Relaxed crystal structures

CoMnF6 (C2), relaxed in r2SCAN+U:
{"group": "C2", "cell": {"a": 8.563, "b": 5.1, "c": 9.41, "beta": 108.03}, "sites": [["Mn", "4c", 0.8776, 0, 0.1279], ["Co", "4c", 0.6261, 0.0164, 0.3768], ["F", "2a", 0, 0.112, 0], ["F", "2b", 0, 0.6382, 0.5], ["F", "4c", 0.7614, 0.8893, 0.255], ["F", "4c", 0.8017, 0.6731, -0.0087], ["F", "4c", 0.953, 0.3353, 0.2544], ["F", "4c", 0.0626, 0.8261, 0.2436], ["F", "4c", 0.8042, 0.209, 0.4933]]}

CoMnF6 (C2), relaxed in PBE+U:
{"group": "C2", "cell": {"a": 8.894, "b": 5.322, "c": 9.519, "beta": 108.19}, "sites": [["Mn", "4c", 0.878, 0, 0.1274], ["Co", "4c", 0.6269, 0.0217, 0.377], ["F", "2a", 0, 0.0983, 0], ["F", "2b", 0, 0.6231, 0.5], ["F", "4c", 0.7675, 0.9083, 0.2583], ["F", "4c", 0.7941, 0.6722, 0.99], ["F", "4c", 0.9678, 0.33, 0.2564], ["F", "4c", 0.0546, 0.819, 0.2406], ["F", "4c", 0.7925, 0.2254, 0.4906]]}

MnPd2F6 (P2), relaxed in r2SCAN+U:
{"group": "P2", "cell": {"a": 4.645, "b": 9.521, "c": 5.472, "beta": 90.13}, "sites": [["Mn", "1a", 0, 0.976, 0], ["Mn", "1b", 0, 0.1533, 0.5], ["Pd", "1b", 0, 0.4911, 0.5], ["Pd", "1d", 0.5, 0.8304, 0.5], ["Pd", "1c", 0.5, 0.6524, 0], ["Pd", "1c", 0.5, 0.306, 0], ["F", "2e", 0.2324, -0.01, 0.3258], ["F", "2e", 0.2368, 0.142, 0.8273], ["F", "2e", 0.2355, 0.3126, 0.3349], ["F", "2e", 0.2618, 0.4836, 0.8327], ["F", "2e", 0.2521, 0.6581, 0.3377], ["F", "2e", 0.2559, 0.8249, 0.8393]]}

MnPdF4 (P2), relaxed in r2SCAN+U:
{"group": "P2", "cell": {"a": 4.696, "b": 9.421, "c": 5.404, "beta": 90.18}, "sites": [["Mn", "1a", 0, 0.976, 0], ["Mn", "1b", 0, 0.1598, 0.5], ["Mn", "1b", 0, 0.4979, 0.5], ["Pd", "1d", 0.5, 0.832, 0.5], ["Pd", "1c", 0.5, 0.6483, 0], ["Pd", "1c", 0.5, 0.3083, 0], ["F", "2e", 0.2318, 0.9944, 0.3307], ["F", "2e", 0.2358, 0.1423, 0.831], ["F", "2e", 0.227, 0.3249, 0.3346], ["F", "2e", 0.2564, 0.481, 0.8181], ["F", "2e", 0.2495, 0.655, 0.3407], ["F", "2e", 0.2544, 0.8234, 0.8407]]}

MnPdF4 (Pnc2), relaxed in r2SCAN+U:
{"group": "Pnc2", "cell": {"a": 5.512, "b": 4.875, "c": 5.967}, "sites": [["Mn", "2a", 0, 0, 0.172], ["Pd", "2b", 0.5, 0, 0.8706], ["F", "4c", 0.1597, 0.2677, 0.3995], ["F", "4c", 0.3196, 0.7356, 0.6317]]}

CoMnF6 (C2), relaxed in r2SCAN+U:
{"group": "C2", "cell": {"a": 9.334, "b": 4.967, "c": 8.773, "beta": 106.46}, "sites": [["Mn", "4c", 0.8788, 0, 0.1295], ["Co", "4c", 0.6272, 0.015, 0.3781], ["F", "2a", 0, 0.1209, 0], ["F", "2b", 0, 0.6425, 0.5], ["F", "4c", 0.76, 0.881, 0.255], ["F", "4c", 0.743, 0.7889, 0.9363], ["F", "4c", 0.0113, 0.2163, 0.3165], ["F", "4c", 1.0045, 0.7061, 0.1877], ["F", "4c", 0.75, 0.3131, 0.4373]]}
